Relaxed structures: P-6m2 NbN(10-12) on Fm-3m Rh(100)

2 cells of NbN(10-12) on 5 of Rh(100), with [1-210] along [01-3]; the film is strained by +2.4% and +1.8% in the plane and −0.8% along its normal. The learned potential PET-MAD placed the film on the substrate, for up to three pairs of terminations. DFT then relaxed up to 6 Å on each side of the interface, with the rest of the substrate held and the rest of the film rigid, and the same atoms of each slab alone.

The interface (20 N, 20 Nb and 35 Rh atoms), relaxed in r2SCAN+rVV10:
75
Lattice="2.6831 5.3662 0 -5.3662 2.6831 0 0 0 38.4" pbc="T T F"
Rh -5.361 2.68 6.795
Rh -2.678 2.68 6.795
Rh 0.005 2.68 6.795
Rh -2.678 5.363 6.795
Rh 0.005 5.363 6.795
Rh -1.34 1.339 8.603
Rh -4.023 4.022 8.603
Rh -1.34 4.022 8.603
Rh 1.343 4.022 8.603
Rh -1.34 6.706 8.603
Rh -5.366 2.683 10.496
Rh -2.683 2.683 10.496
Rh 0.001 2.683 10.496
Rh -2.683 5.366 10.496
Rh 0.001 5.366 10.496
Rh -1.342 1.342 12.391
Rh -4.025 4.025 12.391
Rh -1.342 4.025 12.391
Rh 1.342 4.025 12.391
Rh -1.342 6.708 12.391
Rh -2.673 2.685 14.288
Rh 0.002 2.685 14.284
Rh -2.682 5.36 14.292
Rh -0.012 5.372 14.28
Rh -2.685 8.032 14.274
Rh -4.073 3.974 16.124
Rh 1.306 4.059 16.128
Rh -1.313 1.329 16.151
Rh -1.29 4.028 16.166
Rh -1.306 6.715 16.178
Rh -2.841 5.373 17.869
Rh -2.646 2.725 17.981
Rh -0.008 0.125 18.233
Rh 0.184 5.31 18.282
Rh -0.098 2.779 18.642
Nb -1.467 6.442 19.605
Nb -3.673 4.122 19.867
Nb -1.266 1.231 20.937
N -3.165 2.265 20.937
N -1.868 4.88 20.906
Nb 0.07 3.971 20.974
N 0.757 1.912 21.886
N 2.016 4.645 21.958
Nb -2.586 3.603 22.401
Nb -1.296 6.309 22.402
N -1.949 1.597 23.182
N -0.611 4.282 23.19
Nb -0.001 0.621 23.544
Nb 1.343 3.309 23.549
N -3.358 3.979 24.412
N -2.034 6.673 24.409
Nb -1.335 2.968 24.836
Nb -0.001 5.656 24.833
N -0.696 0.972 25.646
N 0.646 3.655 25.646
Nb -4.058 2.654 26.06
Nb -2.717 5.337 26.06
N -2.076 3.339 26.857
N -0.734 6.022 26.857
Nb -0.043 2.323 27.315
Nb 1.298 5.006 27.315
N -4.772 3.01 28.163
N -3.431 5.693 28.163
Nb -2.781 2.015 28.514
Nb -1.439 4.698 28.514
N -0.798 2.698 29.265
N 0.544 5.381 29.265
Nb -4.071 4.34 29.907
Nb -2.73 7.023 29.907
N -3.451 2.353 30.501
N -2.109 5.036 30.501
Nb -1.53 1.392 30.977
Nb -0.189 4.075 30.977
N 0.044 2.281 31.691
N 1.386 4.964 31.691

The strained slab of P-6m2 NbN(10-12) alone (20 N and 20 Nb atoms), relaxed in r2SCAN+rVV10:
40
Lattice="2.6831 5.3662 0 -5.3662 2.6831 0 0 0 25.6" pbc="T T F"
Nb -3.639 4.205 6.945
Nb -2.297 6.888 6.945
N -2.991 2.204 7.75
N -1.649 4.887 7.75
Nb -0.993 1.205 8.024
Nb 0.349 3.888 8.024
N -4.33 4.551 8.884
N -2.988 7.234 8.884
Nb -2.335 3.553 9.317
Nb -0.993 6.236 9.317
N -1.665 1.542 10.132
N -0.324 4.225 10.132
Nb -5.061 3.239 10.541
Nb -3.719 5.922 10.541
N -3.061 3.916 11.372
N -1.719 6.599 11.372
Nb -1.044 2.908 11.792
Nb 0.298 5.591 11.792
N -0.393 0.905 12.613
N 0.948 3.588 12.613
Nb -3.756 2.587 13.026
Nb -2.414 5.27 13.026
N -1.773 3.272 13.823
N -0.432 5.955 13.823
Nb 0.259 2.256 14.281
Nb 1.601 4.939 14.281
N -4.47 2.943 15.13
N -3.128 5.626 15.13
Nb -2.478 1.948 15.48
Nb -1.137 4.631 15.48
N -0.495 2.631 16.232
N 0.846 5.314 16.232
Nb -3.769 4.273 16.873
Nb -2.427 6.956 16.873
N -3.148 2.286 17.467
N -1.806 4.969 17.467
Nb -1.227 1.325 17.943
Nb 0.114 4.008 17.943
N 0.347 2.214 18.657
N 1.689 4.897 18.657

The interface (20 N, 20 Nb and 35 Rh atoms), relaxed in r2SCAN+rVV10:
75
Lattice="2.6831 5.3662 0 -5.3662 2.6831 0 0 0 38.4" pbc="T T F"
Rh -5.361 2.68 6.981
Rh -2.678 2.68 6.981
Rh 0.005 2.68 6.981
Rh -2.678 5.363 6.981
Rh 0.005 5.363 6.981
Rh -1.34 1.339 8.789
Rh -4.023 4.022 8.789
Rh -1.34 4.022 8.789
Rh 1.343 4.022 8.789
Rh -1.34 6.706 8.789
Rh -5.366 2.683 10.683
Rh -2.683 2.683 10.683
Rh 0.001 2.683 10.683
Rh -2.683 5.366 10.683
Rh 0.001 5.366 10.683
Rh -1.342 1.342 12.577
Rh -4.025 4.025 12.577
Rh -1.342 4.025 12.577
Rh 1.342 4.025 12.577
Rh -1.342 6.708 12.577
Rh -5.361 2.687 14.47
Rh -2.68 2.671 14.476
Rh -0.005 2.672 14.46
Rh -2.679 5.372 14.466
Rh 0.007 5.352 14.484
Rh -1.356 4.017 16.338
Rh -1.342 1.34 16.361
Rh -3.981 4.01 16.353
Rh 1.335 3.99 16.35
Rh -1.313 6.702 16.364
Rh 0.018 2.681 18.185
Rh -0.014 5.344 18.201
Rh -2.701 5.382 18.226
Rh -2.637 8.025 18.17
Rh -2.687 2.687 18.449
N -1.293 2.464 19.975
N 0.049 5.083 20.108
Nb 0.575 1.445 20.33
Nb 1.855 4.167 20.295
N -4.292 2.202 21.303
N -2.953 4.893 21.291
Nb -2.267 1.227 21.467
Nb -0.929 3.877 21.492
N -0.269 1.868 22.388
N 1.077 4.557 22.421
Nb -3.638 3.554 22.82
Nb -2.297 6.24 22.809
N -2.966 1.546 23.626
N -1.628 4.226 23.632
Nb -0.994 0.557 24.026
Nb 0.348 3.243 24.027
N -4.36 3.916 24.871
N -3.015 6.599 24.868
Nb -2.347 2.911 25.274
Nb -1.005 5.594 25.274
N -1.693 0.908 26.102
N -0.351 3.591 26.102
Nb -5.062 2.592 26.513
Nb -3.72 5.275 26.513
N -3.069 3.273 27.323
N -1.727 5.956 27.323
Nb -1.042 2.258 27.777
Nb 0.3 4.941 27.777
N -0.413 0.267 28.6
N 0.928 2.95 28.6
Nb -3.76 1.942 28.985
Nb -2.418 4.625 28.985
N -1.764 2.62 29.801
N -0.422 5.303 29.801
Nb 0.279 1.599 30.323
Nb 1.62 4.283 30.323
N -4.484 2.307 30.963
N -3.143 4.99 30.963
Nb -2.694 1.413 31.424
Nb -1.353 4.096 31.424

The strained slab of P-6m2 NbN(10-12) alone (20 N and 20 Nb atoms), relaxed in r2SCAN+rVV10:
40
Lattice="2.6831 5.3662 0 -5.3662 2.6831 0 0 0 25.6" pbc="T T F"
N -1.192 2.322 7.107
N 0.149 5.005 7.107
Nb 0.463 1.494 7.445
Nb 1.805 4.178 7.445
N -4.27 2.183 8.334
N -2.928 4.867 8.334
Nb -2.257 1.177 8.539
Nb -0.915 3.86 8.538
N -0.224 1.837 9.469
N 1.118 4.521 9.469
Nb -3.595 3.523 9.871
Nb -2.254 6.206 9.871
N -2.928 1.513 10.686
N -1.587 4.196 10.686
Nb -0.952 0.524 11.087
Nb 0.39 3.208 11.087
N -4.316 3.884 11.932
N -2.975 6.567 11.932
Nb -2.306 2.878 12.333
Nb -0.964 5.561 12.333
N -1.652 0.875 13.16
N -0.311 3.558 13.16
Nb -5.021 2.559 13.571
Nb -3.679 5.242 13.571
N -3.028 3.24 14.381
N -1.687 5.923 14.381
Nb -1.001 2.225 14.835
Nb 0.34 4.909 14.835
N -0.373 0.234 15.658
N 0.969 2.917 15.658
Nb -3.719 1.909 16.043
Nb -2.377 4.592 16.043
N -1.723 2.587 16.859
N -0.381 5.27 16.859
Nb 0.32 1.567 17.381
Nb 1.661 4.25 17.381
N -4.443 2.274 18.021
N -3.102 4.957 18.021
Nb -2.653 1.38 18.482
Nb -1.312 4.063 18.482
